Relaxed crystal structures

MnAl2Te4 (I-42m), relaxed in r2SCAN:
{"group": "I-42m", "cell": {"a": 5.961, "c": 12.578}, "sites": [["Mn", "2a", 0, 0, 0], ["Al", "4d", 0, 0.5, 0.25], ["Te", "8i", 0.2331, 0.2331, 0.3767]]}

CuCo2InTe4 (I-42m), relaxed in r2SCAN:
{"group": "I-42m", "cell": {"a": 6.104, "c": 12.085}, "sites": [["Cu", "2a", 0, 0, 0], ["In", "2b", 0, 0, 0.5], ["Co", "4d", 0, 0.5, 0.25], ["Te", "8i", 0.2325, 0.2325, 0.1326]]}

CuFe2InTe4 (I-42m), relaxed in r2SCAN:
{"group": "I-42m", "cell": {"a": 6.118, "c": 12.459}, "sites": [["Cu", "2a", 0, 0, 0], ["In", "2b", 0, 0, 0.5], ["Fe", "4d", 0, 0.5, 0.25], ["Te", "8i", 0.2325, 0.2325, 0.129]]}

LiCuFe2Te4 (I-42m), relaxed in r2SCAN:
{"group": "I-42m", "cell": {"a": 6.053, "c": 12.027}, "sites": [["Cu", "2a", 0, 0, 0], ["Li", "2b", 0, 0, 0.5], ["Fe", "4d", 0, 0.5, 0.25], ["Te", "8i", 0.2384, 0.2384, 0.1293]]}

LiCuFe2Te4 (I-42m), relaxed in r2SCAN:
{"group": "I-42m", "cell": {"a": 5.907, "c": 12.347}, "sites": [["Cu", "2a", 0, 0, 0], ["Li", "2b", 0, 0, 0.5], ["Fe", "4c", 0, 0.5, 0], ["Te", "8i", 0.2443, 0.2443, 0.1281]]}

AgCuFe2Te4 (I-42m), relaxed in r2SCAN:
{"group": "I-42m", "cell": {"a": 5.901, "c": 12.483}, "sites": [["Cu", "2a", 0, 0, 0], ["Ag", "2b", 0, 0, 0.5], ["Fe", "4c", 0, 0.5, 0], ["Te", "8i", 0.2365, 0.2365, 0.1313]]}

ZnFe2Te4 (I-42m), relaxed in r2SCAN:
{"group": "I-42m", "cell": {"a": 5.892, "c": 12.036}, "sites": [["Zn", "2a", 0, 0, 0], ["Fe", "4c", 0, 0.5, 0], ["Te", "8i", 0.2597, 0.2597, 0.1275]]}

CuFe2AuTe4 (I-42m), relaxed in r2SCAN:
{"group": "I-42m", "cell": {"a": 5.829, "c": 12.61}, "sites": [["Cu", "2a", 0, 0, 0], ["Au", "2b", 0, 0, 0.5], ["Fe", "4c", 0, 0.5, 0], ["Te", "8i", 0.237, 0.237, 0.1322]]}

Tl2MnSnTe4 (I-42m), relaxed in PBE:
{"group": "I-42m", "cell": {"a": 8.698, "c": 7.104}, "sites": [["Mn", "2a", 0, 0, 0], ["Sn", "2b", 0, 0, 0.5], ["Tl", "4c", 0, 0.5, 0], ["Te", "8i", 0.1746, 0.1746, 0.2443]]}

Tl2CoFeTe4 (I-42m), relaxed in r2SCAN:
{"group": "I-42m", "cell": {"a": 8.626, "c": 6.498}, "sites": [["Fe", "2a", 0, 0, 0], ["Co", "2b", 0, 0, 0.5], ["Tl", "4c", 0, 0.5, 0], ["Te", "8i", 0.162, 0.162, 0.2537]]}

AgCuFe2Te4 (I222), relaxed in r2SCAN:
{"group": "I222", "cell": {"a": 5.882, "b": 5.951, "c": 12.371}, "sites": [["Fe", "2a", 0, 0, 0], ["Fe", "2b", 0.5, 0, 0], ["Ag", "2c", 0, 0, 0.5], ["Cu", "2d", 0, 0.5, 0], ["Te", "8k", 0.2387, 0.2287, 0.1322]]}
